Relaxed surfaces of MoScO4 (C2/m)

Miller indices refer to the conventional cell with roughly a = 9.6 Å, b = 6.2 Å, c = 4.8 Å, beta = 91.0°. A slab's termination, or an adsorbate's site, needn't be the most stable one. Unless it was free, the lattice is the bulk crystal's, which may come from another functional.

A (20-1) slab (8 Mo, 32 O and 8 Sc atoms), relaxed in r2SCAN:
48
Lattice="6.0102 0 0 -3.0051 6.5952 0 0 0 28.2484" pbc="T T F"
O -2.166 6.555 7.13
O 3.857 0.009 7.473
Mo 2.558 6.581 8.251
O -0.674 1.931 8.527
O 2.271 1.915 8.571
O 2.295 4.649 8.558
O -0.705 4.655 8.606
Sc 3.804 3.269 8.771
Mo -0.456 6.588 8.835
Sc 0.798 3.296 9.048
O 0.787 0.017 9.799
O 0.7 6.567 10.118
O 3.745 3.252 10.769
O 0.742 3.223 11.014
Sc 0.725 0.108 11.979
O -0.859 5.18 12.139
O 2.328 5.18 12.141
O 2.328 1.366 12.217
O 5.148 1.367 12.219
Mo -0.946 3.279 12.276
Mo 2.422 3.275 12.273
Sc 0.736 6.444 12.477
O 0.737 3.348 13.484
O 3.744 3.277 13.763
O -2.266 6.579 14.188
O 0.738 6.508 14.467
Sc 0.734 3.412 15.474
O -0.678 1.894 15.734
O 2.142 1.894 15.732
Mo -0.944 6.577 15.675
Mo 2.424 6.581 15.678
O -0.86 4.676 15.812
O 2.326 4.676 15.81
Sc 3.729 3.153 15.972
O 3.747 0.037 16.937
O 0.741 0.009 17.181
O 0.7 3.289 17.833
O 3.792 3.243 18.152
Sc 0.798 6.56 18.903
Mo -0.456 3.268 19.116
Sc -2.206 6.587 19.18
O -0.706 5.201 19.345
O 2.332 1.33 19.423
O 5.276 1.345 19.38
O 2.295 5.207 19.393
Mo 2.558 3.275 19.7
O 0.852 3.251 20.478
O 3.844 3.301 20.82

A (131) slab (12 Mo, 48 O and 12 Sc atoms), relaxed in r2SCAN:
72
Lattice="7.2475 0 0 -3.0058 10.5049 0 0 0 26.2669" pbc="T T F"
O 4.738 3.785 6.695
O -0.223 5.898 7.347
Sc -0.511 3.913 7.405
O -0.253 1.822 7.542
O 1.891 7.462 7.59
O 1.643 3.841 7.997
Mo 3.488 3.832 7.991
O 3.923 9.593 8.025
Sc 3.775 7.605 8.442
O 1.962 0.349 8.502
Mo 0.415 7.095 8.576
Mo 0.186 0.638 8.767
O 3.931 5.481 8.775
O -1.397 7.598 8.988
O 3.971 2.41 9.065
O -0.936 3.991 9.28
Sc 3.813 0.235 9.384
O 0.928 8.738 9.655
O 5.865 0.581 9.908
O 0.969 6.105 9.976
Sc 0.876 3.859 10.257
Mo 4.542 4.099 10.264
O 3.404 7.715 10.333
O 0.897 1.806 10.362
O 2.789 4.086 10.972
Sc -1.913 7.578 11.087
O -1.893 9.74 11.083
O 3.406 0.781 11.21
O 5.259 5.503 11.446
Mo 1.742 7.717 11.431
O 5.261 3.051 11.722
Mo 1.576 0.7 11.905
Sc 5.331 0.981 11.931
O -0.09 7.809 11.993
O 0.387 4.18 12.148
O 2.249 9.422 12.322
O 2.299 6.339 12.663
O -0.08 1.076 12.838
O 4.637 7.952 12.993
Sc 2.224 4.275 13.055
Mo -1.269 4.556 13.081
O 2.293 2.205 13.264
O -0.711 10.258 13.539
Mo 2.805 8.044 13.554
O 4.148 4.476 13.776
O -0.806 6.021 13.903
Sc -0.787 8.183 13.899
O 4.765 1.17 14.014
O -0.59 3.45 14.624
Mo 3.012 1.157 14.721
Sc 6.678 1.398 14.729
O 1.144 8.046 14.653
O 3.579 9.656 15.01
O 1.689 4.675 15.078
O 3.621 7.023 15.332
Sc 3.741 5.021 15.602
O 1.243 1.265 15.706
O 3.583 2.847 15.92
O -1.302 8.163 15.998
Mo 0.121 4.618 16.219
O 0.617 10.28 16.211
Mo 4.133 8.666 16.41
O 5.593 4.907 16.484
Sc 0.773 8.156 16.544
Mo 4.065 1.423 16.995
O 5.911 1.415 16.989
O 0.625 6.168 16.961
O 0.56 3.434 17.444
O 2.656 8.3 17.396
Sc 0.817 1.342 17.581
O -2.476 9.862 17.639
O 2.816 1.471 18.291

A (312) slab (14 Mo, 56 O and 14 Sc atoms), relaxed in r2SCAN:
84
Lattice="7.5659 0 0 -0.3931 10.201 0 0 0 26.9645" pbc="T T F"
O 1.346 6.014 6.543
O 5.902 7.482 6.991
O 2.616 0.215 7.17
O 5.708 1.867 7.263
Mo -0.067 6.603 7.524
O 0.795 8.221 7.846
Sc 2.593 4.969 7.918
Sc 2.879 8.88 8.004
O 1.521 3.267 8.123
O 4.458 4.376 8.104
O 4.775 9.622 8.284
Mo 6.479 8.798 8.357
O 7.516 0.37 8.591
Sc 1.883 1.275 8.559
Mo 5.619 1.461 8.885
O 3.089 6.896 8.88
O -0.007 5.628 9.002
O 3.768 1.974 9.273
O 6.43 3.114 9.66
Mo 4.58 3.704 9.803
O 2.164 9.64 9.783
Sc 0.806 3.746 9.938
O 2.656 4.679 9.991
O 6.407 8.095 9.979
O 4.998 5.627 10.475
O 1.259 1.954 10.721
Mo 3.179 6.615 10.745
O 5.675 0.587 10.797
O 1.273 7.195 10.984
Sc 6.811 6.268 11.072
O 4.006 8.265 11.296
Mo 2.079 8.94 11.479
O 4.403 3.199 11.635
O 0.189 4.626 11.696
Sc 5.984 9.178 11.756
O 0.346 9.807 11.884
O 2.966 0.577 12.322
O 3.193 5.77 12.436
Sc 4.849 1.366 12.478
Mo 1.201 1.593 12.52
O 6.332 7.344 12.657
O 6.874 2.218 12.796
O 2.001 3.244 13.18
O 2.151 8.318 13.319
Mo 0.108 3.87 13.456
Sc 4.026 4.096 13.498
O 5.29 9.893 13.54
O 5.909 4.884 13.654
O 0.571 5.855 14.092
Sc 2.499 6.485 14.22
O 1.121 0.835 14.279
O 4.473 2.263 14.341
Mo 6.403 6.723 14.497
O 4.477 7.398 14.68
Sc 1.672 9.394 14.903
O 7.21 8.467 14.992
O 3.201 4.874 15.178
Mo 5.304 9.048 15.231
O 0.051 3.507 15.255
O 3.485 10.036 15.501
O 6.22 0.783 15.985
Sc 0.505 1.716 16.038
O 2.076 7.568 15.997
Mo 4.296 1.758 16.173
O 6.319 6.021 16.193
O 2.446 2.348 16.316
O 5.108 3.488 16.703
O 0.924 10.034 16.973
Mo 3.257 4.001 17.092
O 5.394 8.767 17.096
Sc 6.994 4.187 17.417
O 1.36 5.091 17.385
Mo 2.004 6.865 17.619
O 3.708 6.04 17.693
O 4.419 1.086 17.872
O 7.356 2.194 17.853
Sc 5.603 6.782 17.971
Sc 6.283 0.493 18.058
O 0.121 7.442 18.128
Mo 0.983 9.059 18.451
O 3.168 3.593 18.713
O 6.26 5.247 18.805
O 2.58 8.181 18.984
O 7.137 9.649 19.433

A (31-1) slab (10 Mo, 40 O and 10 Sc atoms), relaxed in r2SCAN:
60
Lattice="7.2475 0 0 0.507 7.6668 0 0 0 26.9893" pbc="T T F"
O 3.379 4.649 6.444
O 1.884 2.36 7.122
O 7.188 3.875 7.217
Mo 1.947 4.277 7.444
Sc 5.242 4.385 7.49
O 4.288 7.611 7.743
O 4.947 2.485 7.932
O 1.441 5.863 8.037
Sc 7.138 2.008 8.262
Mo 3.317 1.55 8.542
O 6.219 0.226 9.021
O 2.794 3.756 8.994
O 1.563 1.125 9.148
O 5.571 5.273 9.189
Mo 4.971 7.236 9.63
Sc 1.181 7.138 9.878
O 6.896 2.798 10.15
O 3.278 6.525 10.067
O 3.999 1.345 10.363
O 0.791 5.257 10.613
Sc 2.778 4.726 10.888
Mo 6.359 4.502 10.979
O 4.598 3.952 11.401
O 5.792 6.504 11.361
O 0.8 0.385 11.736
O 1.974 2.97 11.687
Mo 0.228 2.334 12.075
Sc 3.784 2.284 12.389
O 5.765 1.635 12.513
O 6.933 4.096 12.828
O 2.618 5.615 12.755
O 3.279 0.409 13.07
Sc 5.767 7.426 13.194
Mo 2.076 7.376 13.508
O 0.996 1.659 13.847
O 7.577 6.741 13.896
O 3.758 3.207 14.222
O 4.953 5.759 14.182
Mo 3.193 5.209 14.605
Sc 6.773 4.985 14.695
O 1.513 4.454 14.971
O 5.046 0.699 15.22
O 2.655 6.913 15.433
O 6.274 3.186 15.516
Sc 1.123 2.573 15.705
Mo 4.58 2.475 15.953
O 0.235 0.919 16.435
O 3.981 4.438 16.394
O 2.826 1.818 16.562
O 6.759 5.955 16.59
Mo 5.728 0.493 17.04
Sc 1.907 0.036 17.322
O 0.863 3.848 17.546
O 4.605 7.226 17.65
O 5.263 2.098 17.84
Sc 4.31 5.325 18.093
Mo 7.605 5.433 18.139
O 2.364 5.835 18.367
O 7.669 7.351 18.462
O 6.174 5.061 19.139

A (10-1) slab (12 Mo, 48 O and 12 Sc atoms), relaxed in r2SCAN:
72
Lattice="6.0102 0 0 0 10.486 0 0 0 28.5863" pbc="T T F"
O 0.749 7.122 6.749
O 3.751 6.991 7.084
O 2.199 4.872 7.837
O 5.312 4.868 7.841
Mo 2.124 6.64 8.006
Mo 5.374 6.633 8.019
O 2.132 8.501 8.763
O 5.384 8.504 8.761
Sc 0.756 4.136 9.07
O 3.76 2.481 9.342
O 0.754 2.18 9.431
O 0.754 6.245 9.481
O 3.763 6.611 9.56
Sc 0.753 9.578 9.697
Sc 3.759 8.85 9.854
O 2.426 0.213 10.248
O 5.092 0.213 10.251
Mo 2.456 1.967 10.673
Mo 5.064 1.968 10.672
O 2.183 4.041 10.832
O 5.337 4.04 10.833
Sc 3.76 5.461 11.201
O 0.756 8.69 11.515
O 3.762 8.56 11.794
O 0.756 1.844 11.903
Sc 0.756 5.014 12.018
O 3.759 1.836 12.138
O 2.212 6.452 12.232
O 5.31 6.451 12.234
Mo 2.081 8.208 12.961
Mo 5.441 8.208 12.961
O 2.184 10.057 13.409
O 5.338 10.056 13.412
O 3.761 4.426 13.577
Sc 0.756 1.047 13.77
O 0.757 4.291 13.824
O 3.761 7.882 14.135
Sc 3.761 0.652 14.171
O 0.757 7.756 14.382
O 2.33 2.136 14.534
O 5.192 2.136 14.533
Mo 2.444 3.974 14.987
Mo 5.08 3.974 14.987
O 2.296 5.742 15.688
O 5.228 5.742 15.687
O 0.76 10.43 15.813
Sc 3.763 7.149 15.97
O 3.757 10.378 16.033
O 0.756 3.631 16.162
O 3.761 3.519 16.425
Sc 0.758 6.831 16.577
O 2.313 8.2 17.044
O 5.213 8.205 17.034
Mo 2.08 10.225 17.262
Mo 5.462 10.217 17.271
O 5.37 1.489 17.74
O 2.147 1.49 17.751
Sc 0.752 3.12 18.037
Sc 3.76 2.759 18.297
O 0.753 5.805 18.376
O 3.768 6.089 18.446
O 3.766 9.991 18.48
O 0.758 9.717 18.599
Sc 3.746 8.045 18.929
O 2.289 3.784 19.097
O 5.228 3.777 19.104
Mo 2.13 5.651 19.882
Mo 5.368 5.667 19.862
O 2.238 7.405 20.119
O 5.261 7.414 20.127
O 3.75 5.27 20.821
O 0.752 5.05 21.084

A (10-1) slab (12 Mo, 48 O and 12 Sc atoms), relaxed in r2SCAN:
72
Lattice="6.0102 0 0 0 10.486 0 0 0 28.5863" pbc="T T F"
O 0.762 7.117 6.767
O 3.766 6.997 7.085
O 2.213 4.872 7.848
O 5.322 4.872 7.847
Mo 2.147 6.639 8.022
Mo 5.385 6.638 8.025
O 2.141 8.498 8.775
O 5.395 8.501 8.772
Sc 0.763 4.13 9.075
O 3.768 2.471 9.336
O 0.763 2.176 9.431
O 0.763 6.243 9.486
O 3.771 6.606 9.562
Sc 0.763 9.586 9.707
Sc 3.769 8.867 9.863
O 2.439 0.207 10.254
O 5.098 0.207 10.255
Mo 2.468 1.968 10.675
Mo 5.069 1.968 10.676
O 2.192 4.041 10.834
O 5.344 4.041 10.835
Sc 3.769 5.457 11.205
O 0.762 8.687 11.524
O 3.771 8.555 11.799
O 0.763 1.84 11.903
Sc 0.764 5.014 12.02
O 3.767 1.824 12.144
O 2.222 6.449 12.239
O 5.315 6.447 12.244
Mo 2.09 8.205 12.967
Mo 5.447 8.204 12.967
O 2.194 10.053 13.412
O 5.343 10.05 13.421
O 3.766 4.423 13.578
Sc 0.762 1.042 13.769
O 0.764 4.29 13.824
O 3.766 7.879 14.145
Sc 3.767 0.656 14.169
O 0.768 7.754 14.388
O 2.334 2.137 14.532
O 5.201 2.135 14.532
Mo 2.449 3.971 14.988
Mo 5.085 3.971 14.987
O 2.301 5.744 15.688
O 5.24 5.742 15.682
O 0.77 10.443 15.809
Sc 3.774 7.138 15.981
O 3.74 10.392 16.037
O 0.76 3.63 16.161
O 3.768 3.52 16.429
Sc 0.768 6.838 16.558
O 5.23 8.227 17.006
O 2.322 8.199 17.061
Mo 2.09 10.239 17.25
Mo 5.48 10.205 17.276
O 5.364 1.495 17.718
O 2.126 1.5 17.769
Sc 0.727 3.122 18.033
Sc 3.752 2.731 18.29
O 0.746 5.789 18.361
O 3.832 6.117 18.38
O 3.774 10 18.486
O 0.762 9.734 18.607
Sc 3.672 8.066 18.928
O 2.279 3.801 19.078
O 5.202 3.759 19.127
Mo 5.29 5.711 19.744
Mo 2.075 5.591 19.945
O 2.174 7.371 20.066
O 5.186 7.421 20.159
O 3.675 5.254 20.805
O 0.728 5.086 21.078

A (10-1) slab (18 Mo, 72 O and 18 Sc atoms), relaxed in r2SCAN:
108
Lattice="6.0102 0 0 0 10.486 0 0 0 35.137" pbc="T T F"
O 0 7.08 7.04
O 3.007 6.965 7.364
O 1.451 4.849 8.163
O 4.56 4.85 8.163
Mo 1.385 6.617 8.306
Mo 4.628 6.618 8.302
O 1.382 8.493 9.038
O 4.628 8.492 9.039
Sc 0 4.129 9.415
O 3.005 2.475 9.671
O 0.001 2.169 9.752
O 0 6.255 9.767
O 3.004 6.598 9.847
Sc 0 9.568 9.978
Sc 3.005 8.855 10.129
O 1.671 0.191 10.547
O 4.339 0.191 10.546
Mo 1.701 1.945 10.996
Mo 4.31 1.945 10.997
O 1.422 4.023 11.163
O 4.588 4.023 11.163
Sc 3.005 5.441 11.479
O 0.001 8.673 11.802
O 3.005 8.535 12.07
O 0 1.816 12.225
Sc 0 4.955 12.403
O 3.006 1.794 12.46
O 1.46 6.418 12.529
O 4.551 6.419 12.528
Mo 1.34 8.182 13.233
Mo 4.671 8.182 13.234
O 1.434 10.011 13.741
O 4.577 10.011 13.74
O 3.005 4.36 13.971
Sc 0 1.008 14.111
O 6.009 4.255 14.206
O 3.006 7.842 14.413
Sc 3.005 0.649 14.499
O 0 7.683 14.607
O 1.565 2.117 14.838
O 4.446 2.117 14.839
Mo 1.689 3.923 15.384
Mo 4.318 3.923 15.383
O 1.573 5.712 15.968
O 4.437 5.711 15.969
O 0 0.107 16.174
Sc 3.005 7.186 16.337
O 3.005 10.47 16.381
O 0 3.589 16.572
Sc 0 6.834 16.698
O 3.004 3.453 16.782
O 1.431 8.333 17.005
O 4.579 8.333 17.004
Mo 1.327 10.13 17.572
Mo 4.683 10.13 17.572
O 1.43 1.441 18.143
O 4.58 1.441 18.142
O 3.004 6.32 18.389
Sc 0 2.94 18.459
O 0 6.187 18.593
Sc 3.005 2.586 18.808
O 3.005 9.79 18.764
O 0 9.665 18.97
O 1.575 4.061 19.197
O 4.435 4.062 19.196
Mo 1.684 5.846 19.786
Mo 4.321 5.846 19.787
O 1.568 7.655 20.327
O 4.442 7.655 20.325
O 0 2.091 20.524
Sc 3.005 9.127 20.648
O 3.005 1.935 20.728
O 6.009 5.517 20.964
Sc 0 8.771 21.033
O 3.005 5.408 21.217
O 1.434 10.26 21.397
O 4.577 10.259 21.397
Mo 1.338 1.598 21.898
Mo 4.67 1.598 21.898
O 1.464 3.37 22.589
O 4.547 3.37 22.589
O 3.006 8.046 22.699
Sc 0 4.81 22.778
O 0 7.995 22.918
O 3.005 1.251 23.072
O 0 1.134 23.324
Sc 3.005 4.447 23.492
O 1.439 5.807 23.924
O 4.572 5.806 23.925
Mo 1.69 7.842 24.151
Mo 4.325 7.843 24.15
O 1.612 9.594 24.644
O 4.398 9.595 24.646
Sc 3.005 0.738 24.959
Sc 0 0.376 25.197
O 3.005 3.401 25.283
O 0.001 3.654 25.382
O 0.001 7.6 25.364
O 3.006 7.313 25.47
Sc 6.009 5.643 25.774
O 1.47 1.382 26.027
O 4.54 1.383 26.027
Mo 1.605 3.272 26.782
Mo 4.402 3.271 26.784
O 1.506 5.025 27
O 4.502 5.024 27
O 6.009 2.889 27.756
O 3.005 2.681 27.988

A (310) slab (16 Mo, 64 O and 16 Sc atoms), relaxed in r2SCAN:
96
Lattice="9.5739 0 0 0.2463 10.2056 0 0 0 25.1874" pbc="T T F"
O 8.869 2.922 6.62
O 5.42 4.417 7.186
O 7.406 7.143 7.199
O 3.502 1.929 7.331
O 2.766 7.451 7.307
O 0.814 5.159 7.403
O 0.388 0.358 7.561
O 5.689 0.391 7.656
Mo 9.384 3.829 7.947
Sc 2.147 9.11 7.895
Sc 6.971 8.82 7.956
Mo 4.351 3.341 8.112
Sc 6.506 5.92 8.327
Sc 2.126 6.25 8.654
O 7.873 4.41 8.801
Mo 4.547 0.915 8.916
O 3.088 4.378 8.881
O 5.692 7.728 9.048
Mo 9.218 0.821 9.107
O 0.699 2.692 9.071
O 3.638 9.529 9.113
O 1.028 7.932 9.188
O 8.39 9.374 9.221
O 5.535 2.678 9.368
O 3.165 1.818 10.106
O 7.902 1.784 10.063
O 5.774 5.257 10.312
O 3.479 6.733 10.257
O 8.29 6.701 10.278
O 0.978 5.237 10.353
O 5.689 10.103 10.405
O 0.912 10.18 10.416
Sc 2.187 3.568 10.634
Sc 7.006 3.651 10.615
Mo 9.4 8.161 10.615
Mo 4.654 8.294 10.558
Sc 2.26 0.68 11.553
Sc 6.937 0.673 11.57
Mo 4.684 6.014 11.676
O 3.43 9.067 11.744
Mo 9.48 5.868 11.763
O 8.307 9.129 11.784
O 8.486 4.084 11.914
O 3.691 4.173 11.858
O 5.835 7.603 11.94
O 1.167 2.421 11.955
O 6.012 2.478 11.996
O 1.006 7.52 12.005
O 3.64 1.487 13.002
O 8.207 6.529 13.011
O 8.384 1.405 13.066
O 0.955 4.834 13.149
O 5.734 4.923 13.093
O 3.479 6.586 13.052
Mo 4.74 3.139 13.244
O 6.159 10.084 13.223
Mo 9.535 2.993 13.331
O 1.462 10.146 13.262
Sc 7.283 8.334 13.436
Sc 2.385 8.328 13.453
Mo 9.565 0.713 14.449
Mo 4.82 0.846 14.392
Sc 2.459 5.439 14.372
Sc 7.213 5.356 14.392
O 3.98 9.033 14.591
O 8.776 9.11 14.601
O 1.167 2.274 14.749
O 5.93 2.306 14.728
O 8.445 3.75 14.695
O 3.668 3.77 14.653
O 1.48 7.189 14.901
O 6.317 7.223 14.944
O 8.685 6.329 15.638
O 3.617 1.076 15.818
O 6.076 9.839 15.786
O 3.947 6.315 15.936
Mo 5.001 8.186 15.9
O 1.254 9.684 15.893
O 8.527 1.279 15.959
O 1.558 4.63 16.126
Mo 9.672 8.092 16.09
O 6.347 4.597 16.206
Sc 2.519 2.757 16.352
Sc 7.714 3.087 16.68
Mo 0.295 5.666 16.895
Sc 7.248 0.187 17.051
Mo 4.836 5.178 17.06
Sc 2.744 10.102 17.111
O 4.258 8.649 17.445
O 8.53 8.616 17.351
O 3.831 3.848 17.603
O 1.879 1.556 17.699
O 1.143 7.079 17.675
O 6.814 1.865 17.808
O 8.8 4.59 17.821
O 5.35 6.085 18.387

A (22-1) slab (10 Mo, 40 O and 10 Sc atoms), relaxed in r2SCAN:
60
Lattice="5.6542 0 0 2.0429 10.7117 0 0 0 26.9161" pbc="T T F"
O 4.295 3.073 7.513
O 2.309 0.163 7.582
O 1.627 2.846 7.702
Mo 3.137 1.753 8.022
O 4.884 0.515 8.108
Sc 5.831 3.736 8.593
Sc 3.768 9.542 8.942
O 4.067 7.543 9.648
Mo 4.601 0.75 9.912
O 2.933 1.888 9.914
O 1.856 4.613 9.873
O 1.511 7.259 9.875
O 5.686 2.327 10.034
O 5.452 9.9 9.964
O 4.6 4.925 10.181
Mo 2.886 6.083 10.274
O 2.575 10.266 10.309
Sc 5.686 8.126 10.923
Sc 1.573 2.908 11.261
O 4.734 0.708 12.003
Mo 4.425 4.975 12.145
O 2.741 6.178 12.126
O 1.731 1.123 12.302
O 3.31 3.464 12.285
O 5.482 6.52 12.294
O 7.163 8.77 12.347
O 4.305 9.053 12.361
Mo 2.725 10.219 12.397
O 6.016 3.828 12.616
Sc 3.521 1.605 13.265
Sc 6.975 7.136 13.603
O 4.503 4.917 14.309
Mo 4.097 9.284 14.341
O 2.542 10.405 14.39
O 3.11 7.595 14.504
O 5.402 10.66 14.488
O 5.037 2.222 14.632
O 2.132 2.557 14.746
Mo 6.074 3.761 14.701
O 1.525 5.305 14.658
O 5.762 8.044 14.997
Sc 3.289 5.873 15.568
Sc 4.847 0.538 15.908
O 4.136 9.278 16.309
Mo 2.022 2.624 16.592
O 5.976 3.788 16.749
Mo 5.724 8.186 16.948
O 3.438 1.518 16.967
O 4.64 6.436 16.992
O 7.145 9.572 17.021
O 3.025 4.144 17.051
O 1.736 6.847 17.142
O 0.895 1.149 17.219
Sc 3.217 9.854 17.92
Sc 4.863 4.875 18.072
O 4.997 8.73 18.473
Mo 2.117 6.583 18.908
O 3.444 5.549 19.445
O 6.279 5.747 19.405
O 2.331 8.246 19.432

A (110) slab (12 Mo, 48 O and 12 Sc atoms), relaxed in r2SCAN with the first 24 atoms held:
72
Lattice="5.6542 0 0 -0.417 9.5648 0 0 0 29.3028" pbc="T T F"
O 0.52 3.882 12.539
O 0.311 8.664 12.539
O 3.497 3.421 12.696
O 3.288 8.204 12.696
Sc 1.736 2.447 13.263
Sc 1.527 7.229 13.263
Mo 4.559 4.744 13.52
Mo 4.35 9.526 13.52
O 3.157 0.957 14.115
O 2.949 5.739 14.115
O 0.284 1.289 14.17
O 0.076 6.071 14.17
O 1.967 3.355 15.133
O 1.759 8.137 15.133
O 4.748 3.686 15.188
O 4.54 8.469 15.188
Mo 3.138 4.682 15.783
Mo 2.93 9.464 15.783
Sc 0.516 2.196 16.04
Sc 0.307 6.979 16.04
O 4.409 1.222 16.607
O 4.2 6.004 16.607
O 1.732 0.761 16.764
O 1.523 5.544 16.764
O 1.052 3.856 7.51
O 0.843 8.638 7.51
O 3.703 4.005 7.701
O 3.495 8.788 7.701
Sc 5.159 2.705 8.191
Sc 4.951 7.487 8.191
Mo 2.234 4.756 8.548
Mo 2.025 9.538 8.548
O 3.501 1.532 8.931
O 3.292 6.314 8.931
O 0.757 1.164 9.063
O 0.548 5.946 9.063
O 5.207 3.494 10.031
O 4.999 8.276 10.031
O 2.296 3.814 10.165
O 2.087 8.596 10.165
Mo 0.856 0.113 10.733
Mo 0.647 4.895 10.733
Sc 3.712 2.338 10.872
Sc 3.503 7.12 10.872
O 2.005 1.353 11.535
O 1.796 6.135 11.535
O 4.924 0.925 11.66
O 4.716 5.707 11.66
O 2.981 3.719 17.643
O 2.773 8.501 17.643
O 0.247 3.29 17.767
O 0.038 8.073 17.767
Sc 4.194 2.305 18.431
Sc 3.985 7.088 18.431
Mo 1.396 4.53 18.57
Mo 1.187 9.313 18.57
O 5.61 0.829 19.138
O 5.401 5.612 19.138
O 2.698 1.149 19.272
O 2.49 5.932 19.272
O 1.495 3.479 20.24
O 1.286 8.262 20.24
O 4.405 3.111 20.371
O 4.196 7.894 20.371
Mo -0.191 4.67 20.754
Mo -0.399 9.452 20.754
Sc 2.746 1.938 21.112
Sc 2.538 6.721 21.112
O 4.202 0.638 21.602
O 3.994 5.42 21.602
O 1.2 0.787 21.793
O 0.991 5.57 21.793
